Relaxed point defects in Sc2FeGe2 (C2/m)

Each is one defect in a periodic cell, named by the atoms that it adds and removes. Nearby atoms may have rearranged, and its site needn't be the most stable one. Unless it was free, the lattice is the bulk crystal's, which may come from another functional.

One Sc vacancy (Fe12Ge24Sc23, net moment 0.1 μB), relaxed in r2SCAN:
59
Lattice="-0.5233 -6.051 -8.5235 -10.1065 -4.0422 -0.0017 -5.5836 4.0718 -8.553" pbc="T T T"
Sc -9.758 -3.972 -16.172
Sc -12.606 -4.005 -14.271
Sc -7.531 -1.971 -14.295
Fe -15.639 -4.009 -13.979
Fe -10.577 -2.021 -13.977
Ge -14.593 -6.038 -13.52
Ge -9.528 -4.022 -13.407
Ge -12.298 -6.004 -12.213
Ge -7.221 -3.998 -12.184
Ge -12.272 -1.971 -12.203
Ge -7.208 0.05 -12.212
Fe -6.154 -1.96 -11.678
Fe -11.258 -8.003 -11.613
Fe -6.181 -6.004 -11.606
Fe -11.237 -3.977 -11.641
Sc -14.256 -4.027 -11.364
Sc -4.14 -4.033 -11.357
Sc -9.185 -2.004 -11.358
Sc -9.186 -6.051 -11.33
Ge -9.901 -8.042 -9.556
Ge -4.826 -6.052 -9.557
Ge -9.912 -4.001 -9.581
Ge -14.939 -2.011 -9.568
Ge -4.838 -2.01 -9.593
Ge -9.834 0.029 -9.579
Sc -6.951 0.013 -9.455
Sc -12.024 -6.042 -9.445
Sc -6.961 -4.034 -9.435
Sc -12.038 -1.93 -9.428
Sc -9.279 -5.996 -7.622
Sc -4.195 -4.027 -7.628
Sc -9.249 -2.012 -7.624
Sc -4.227 -0.007 -7.639
Ge -6.343 -6.055 -7.484
Ge -11.414 -3.995 -7.497
Ge -1.274 -3.989 -7.492
Ge -6.336 -2.016 -7.497
Ge -11.302 0.032 -7.502
Ge -6.329 2.007 -7.507
Sc -7.032 -4.011 -5.712
Sc -12.075 -1.957 -5.728
Sc -1.989 -1.969 -5.709
Sc -7.04 0.013 -5.714
Fe -10.049 -4.063 -5.441
Fe -4.995 -2.047 -5.432
Fe -10.029 -0.022 -5.42
Fe -5.011 1.995 -5.434
Ge -9.012 -6.066 -4.852
Ge -3.949 -4.054 -4.868
Ge -3.956 -0.001 -4.872
Ge -9.013 -2.031 -4.849
Ge -1.639 0.038 -3.652
Ge -6.683 -2 -3.645
Fe -5.645 -4.004 -3.072
Fe -0.616 -1.971 -3.068
Sc -8.664 -4.062 -2.803
Sc -3.598 -2.031 -2.803
Sc -6.449 -2.079 -0.874
Sc -1.302 -0.009 -0.856

One Fe vacancy (Fe11Ge24Sc24, net moment 2.3 μB), relaxed in r2SCAN:
59
Lattice="-0.5233 -6.051 -8.5235 -10.1065 -4.0422 -0.0017 -5.5836 4.0718 -8.553" pbc="T T T"
Sc -14.831 -6.023 -16.177
Sc -9.776 -4.009 -16.178
Sc -12.612 -4.004 -14.268
Sc -7.523 -1.984 -14.254
Fe -10.602 -6.072 -13.96
Fe -15.604 -4.042 -14.002
Fe -10.567 -2.03 -13.98
Ge -14.645 -6.062 -13.419
Ge -9.512 -4.042 -13.418
Ge -12.308 -6.04 -12.189
Ge -7.147 -3.855 -12.177
Ge -12.266 -1.979 -12.208
Ge -7.156 -0.116 -12.188
Fe -11.239 -4 -11.653
Fe -6.19 -5.93 -11.631
Sc -9.172 -6.058 -11.356
Sc -14.26 -4.059 -11.37
Sc -4.14 -4.028 -11.353
Sc -9.209 -2.014 -11.4
Ge -9.877 -8.076 -9.585
Ge -4.805 -6.064 -9.571
Ge -9.876 -4.025 -9.59
Ge -14.921 -2.006 -9.596
Ge -4.811 -2.014 -9.56
Ge -9.877 0.008 -9.594
Sc -12.015 -2.023 -9.451
Sc -12.013 -6.066 -9.445
Sc -6.962 -4.105 -9.422
Sc -6.968 0.077 -9.435
Sc -9.241 -2.008 -7.662
Sc -4.197 -0.003 -7.658
Sc -9.25 -6.048 -7.643
Sc -4.191 -4.021 -7.64
Ge -6.313 -6.062 -7.481
Ge -11.383 -4.043 -7.506
Ge -1.272 -4.037 -7.5
Ge -6.351 -2.006 -7.529
Ge -11.389 0.014 -7.521
Ge -6.325 2.038 -7.505
Sc -7.028 -4.013 -5.725
Sc -12.074 -2.008 -5.74
Sc -1.955 -2.018 -5.701
Sc -7.02 0.036 -5.726
Fe -10.036 -4.07 -5.445
Fe -4.994 -2.062 -5.442
Fe -4.985 1.989 -5.445
Ge -8.995 -6.076 -4.88
Ge -3.921 -4.057 -4.878
Ge -9.005 -2.02 -4.888
Ge -3.945 -0.021 -4.888
Ge -6.671 -1.974 -3.663
Ge -1.622 -0.016 -3.66
Fe -5.647 -3.996 -3.105
Fe -0.61 -2.075 -3.103
Fe -10.713 -1.998 -3.118
Sc -8.662 -4.065 -2.825
Sc -3.599 -2.05 -2.817
Sc -6.427 -2.024 -0.909
Sc -1.367 -0.024 -0.914

One Ge vacancy (Fe12Ge23Sc24, net moment 0.3 μB), relaxed in r2SCAN:
59
Lattice="-0.5233 -6.051 -8.5235 -10.1065 -4.0422 -0.0017 -5.5836 4.0718 -8.553" pbc="T T T"
Sc -9.804 -4.015 -16.172
Sc -14.846 -6.057 -16.078
Sc -12.643 -4.012 -14.258
Sc -7.554 -1.989 -14.27
Fe -15.647 -4.017 -14.051
Fe -10.582 -2.037 -13.98
Fe -10.609 -6.057 -13.939
Ge -9.503 -4.039 -13.409
Fe -4.572 -2.01 -13.385
Ge -12.462 -6.053 -12.267
Ge -7.078 -3.801 -12.183
Ge -12.275 -2.01 -12.195
Ge -7.103 -0.159 -12.195
Fe -11.246 -4.056 -11.657
Fe -11.259 -8.013 -11.624
Fe -6.228 -5.936 -11.626
Sc -14.289 -4.016 -11.359
Sc -4.181 -4.041 -11.37
Sc -9.221 -2.017 -11.403
Sc -9.166 -6.068 -11.35
Ge -9.898 -8.078 -9.574
Ge -4.834 -6.068 -9.567
Ge -9.896 -4.031 -9.593
Ge -14.954 -1.997 -9.581
Ge -4.848 -2.009 -9.563
Ge -9.89 0.002 -9.598
Sc -12.037 -6.064 -9.484
Sc -6.989 -4.113 -9.419
Sc -12.031 -2.016 -9.445
Sc -6.995 0.073 -9.438
Sc -4.223 0.006 -7.656
Sc -9.278 -6.067 -7.634
Sc -4.223 -4.024 -7.642
Sc -9.27 -2.008 -7.649
Ge -6.337 -6.071 -7.476
Ge -11.402 -4.054 -7.511
Ge -1.317 -4.031 -7.522
Ge -6.374 -2.016 -7.525
Ge -11.403 0.008 -7.505
Ge -6.37 2.021 -7.519
Sc -7.054 -4.027 -5.713
Sc -12.105 -2.017 -5.728
Sc -1.978 -2.024 -5.685
Sc -7.04 0.021 -5.708
Fe -10.046 -4.08 -5.451
Fe -4.92 2.054 -5.495
Fe -5.016 -2.064 -5.437
Ge -9.023 -6.086 -4.866
Ge -3.931 -4.063 -4.876
Ge -9.032 -2.025 -4.877
Ge -3.978 -0.022 -4.888
Ge -1.631 0 -3.659
Ge -6.685 -1.998 -3.648
Fe -5.657 -4.026 -3.106
Fe -0.65 -2.06 -3.084
Sc -8.691 -4.067 -2.819
Sc -3.619 -2.049 -2.816
Sc -6.457 -2.04 -0.892
Sc -1.39 -0.029 -0.91
